Relaxed structures: Fm-3m KH(100) on I4/mmm BaO2(001)

1 cell of KH(100) on 1 of BaO2(001), with [01-1] along [100]; the film is strained by −4.7% and −4.7% in the plane and +0.6% along its normal. The learned potential PET-MAD placed the film on the substrate, for up to three pairs of terminations. DFT then relaxed up to 6 Å on each side of the interface, with the rest of the substrate held and the rest of the film rigid, and the same atoms of each slab alone.

The interface (6 Ba, 7 H, 7 K and 12 O atoms), relaxed in r2SCAN+rVV10:
32
Lattice="3.7904 0 0 0 3.7904 0 0 0 51.2" pbc="T T F"
O 3.787 3.781 6.651
Ba 1.89 1.881 7.409
O 3.784 3.783 8.145
O 1.892 1.896 10.048
Ba 3.787 3.784 10.789
O 1.895 1.895 11.527
O 0 0 13.443
Ba 1.895 1.895 14.188
O 0 0 14.933
O 1.895 1.895 16.849
Ba 0 0 17.594
O 1.895 1.895 18.339
O 0 0 20.256
Ba 1.896 1.893 20.997
O 0.002 0.001 21.739
O 1.898 1.895 23.657
Ba 0.003 3.788 24.406
O 1.898 1.894 25.135
H 0.003 3.784 27.496
K 1.898 1.889 27.633
H 1.9 1.874 30.446
K 0.006 3.769 30.422
K 1.902 1.869 33.259
H 0.007 3.764 33.259
H 1.902 1.869 36.089
K 0.007 3.764 36.089
K 1.902 1.869 38.918
H 0.007 3.764 38.918
H 1.905 1.878 41.734
K 0.012 3.77 41.734
H 0 3.766 44.521
K 1.901 1.871 44.584

The strained slab of Fm-3m KH(100) alone (7 H and 7 K atoms), relaxed in r2SCAN+rVV10:
14
Lattice="3.7904 0 0 0 3.7904 0 0 0 30.24" pbc="T T F"
K 1.905 1.881 6.628
H 0.004 3.78 6.69
H 1.893 1.868 9.469
K 0.006 3.765 9.473
K 1.905 1.864 12.288
H 0.01 3.759 12.288
H 1.905 1.864 15.117
K 0.01 3.759 15.117
K 1.905 1.864 17.946
H 0.01 3.759 17.946
H 1.908 1.872 20.762
K 0.015 3.764 20.762
H 0.003 3.76 23.549
K 1.904 1.865 23.612
